Relaxed structures: Zn0.375Cd0.625Se/Hg0.125Cd0.6875Mg0.1875S0.25Se0.625Te0.125 on InP(001)

Each layer is strained to the substrate's lattice, and an alloy is one quasirandom cell.

Bulk Hg0.125Cd0.6875Mg0.1875S0.25Se0.625Te0.125, strained in its (001) plane (11 Cd, 2 Hg, 3 Mg, 4 S, 10 Se and 2 Te atoms), relaxed in r2SCAN+rVV10:
32
Lattice="8.3226 0 0 0 8.3226 0 0 0 12.6843" pbc="T T T"
Cd 8.29 0.009 0.842
Cd 4.219 4.199 0.82
Cd 4.194 8.261 0.758
Mg 8.213 4.16 0.906
Se 2.049 4.149 2.315
Se 2.116 0.034 2.364
Se 6.204 0.069 2.434
S 6.246 4.085 2.383
Cd 6.165 6.179 3.838
Mg 6.176 2.149 3.931
Cd 2.224 6.239 3.902
Cd 2.129 2.112 4.004
S 4.235 2.073 5.433
Se 8.243 2.057 5.476
S 4.211 6.278 5.464
Te 0.009 6.186 5.551
Hg 4.127 4.174 6.936
Cd 4.197 0.021 6.976
Mg 8.146 3.977 7.111
Cd 0.037 0.062 7.232
Te 2.018 4.165 8.709
Se 6.19 4.219 8.675
Se 2.188 8.316 8.738
Se 6.2 8.321 8.718
Hg 6.279 2.132 10.28
Cd 2.112 2.006 10.428
Cd 6.21 6.258 10.362
Cd 2.139 6.313 10.476
S 4.209 6.222 11.946
Se 4.221 2.083 11.952
Se 8.319 2.146 11.994
Se 8.292 6.187 11.997

A superlattice of the two layers (32 Cd, 2 Hg, 5 Mg, 7 S, 38 Se, 3 Te and 9 Zn atoms), relaxed in r2SCAN:
96
Lattice="8.3226 0 0 0 8.3226 0 0 0 37.0351" pbc="T T T"
Cd 4.19 0.072 0.635
Cd 4.179 4.113 0.69
Zn 8.301 0.192 0.827
Cd 0.002 3.991 0.899
Se 2.019 0.18 2.196
Se 6.314 0.171 2.248
Se 2.153 4.043 2.388
Se 6.19 4.04 2.412
Cd 2.056 6.329 3.701
Cd 6.285 6.313 3.735
Zn 2.089 2.049 3.802
Zn 6.263 2.053 3.836
Se 4.168 1.961 5.154
Se 0.022 2.08 5.211
Se 4.161 6.364 5.274
Se 0.02 6.246 5.363
Zn 0.02 0.033 6.632
Zn 0.018 4.13 6.644
Zn 4.176 0.029 6.671
Cd 4.171 4.132 6.673
Se 2.085 0.016 7.991
Se 6.269 0.015 7.986
Se 1.964 4.167 8.128
Se 6.384 4.166 8.122
Cd 2.038 2.04 9.668
Cd 6.303 2.039 9.669
Cd 2.036 6.305 9.683
Cd 6.304 6.304 9.683
Se 4.168 2.066 11.195
Se 4.168 6.255 11.241
Se 0.011 1.945 11.342
Se 0.009 6.385 11.391
Cd 0.001 4.144 12.789
Cd 4.158 4.136 12.809
Zn 0.019 0.033 12.874
Cd 4.154 0.024 12.857
Se 6.357 0.093 14.333
Se 1.973 0.079 14.368
Se 2.071 4.064 14.409
Se 6.247 4.062 14.401
Zn 2.028 2.07 15.826
Zn 6.282 2.06 15.812
Cd 2.026 6.236 15.901
Cd 6.284 6.258 15.853
Se 4.163 2.06 17.102
Se 8.306 2.146 17.249
Se 4.172 6.222 17.412
Se 8.294 6.159 17.54
Cd 4.152 0.089 18.842
Cd 8.299 0.077 18.9
Cd 4.223 4.03 18.876
Mg 8.229 4.065 18.992
Se 2.06 4.074 20.397
Se 2.093 0.063 20.466
Se 6.196 0.11 20.489
S 6.247 4.026 20.452
Cd 6.145 6.176 21.843
Cd 2.219 6.211 21.927
Mg 6.164 2.141 22.037
Cd 2.102 2.098 22.154
S 4.232 2.058 23.54
S 4.205 6.265 23.508
Se 8.211 2.056 23.598
Te 8.313 6.181 23.578
Hg 4.119 4.183 25.015
Cd 4.193 8.311 25.06
Mg 8.134 4.005 25.187
Cd 0.02 0.026 25.309
Te 2.008 4.158 26.788
Se 6.184 4.211 26.761
Se 2.175 8.305 26.819
Se 6.192 8.306 26.813
Hg 6.281 2.126 28.373
Cd 2.11 1.999 28.513
Cd 6.201 6.242 28.455
Cd 2.135 6.303 28.559
S 4.202 6.213 30.04
Se 4.217 2.089 30.053
Se 8.32 2.138 30.098
Se 8.288 6.181 30.083
Cd 4.206 8.255 31.534
Cd 4.218 4.204 31.62
Cd 8.277 8.316 31.627
Mg 8.231 4.167 31.677
Se 2.039 4.176 33.113
Se 2.119 8.317 33.131
Se 6.201 0.044 33.236
S 6.27 4.114 33.167
Cd 2.114 2.088 34.732
Mg 6.18 2.165 34.672
Cd 2.193 6.245 34.741
Cd 6.169 6.168 34.689
S 4.231 2.122 36.14
Se 8.247 2.005 36.218
S 4.192 6.23 36.303
Te 0.001 6.322 36.436
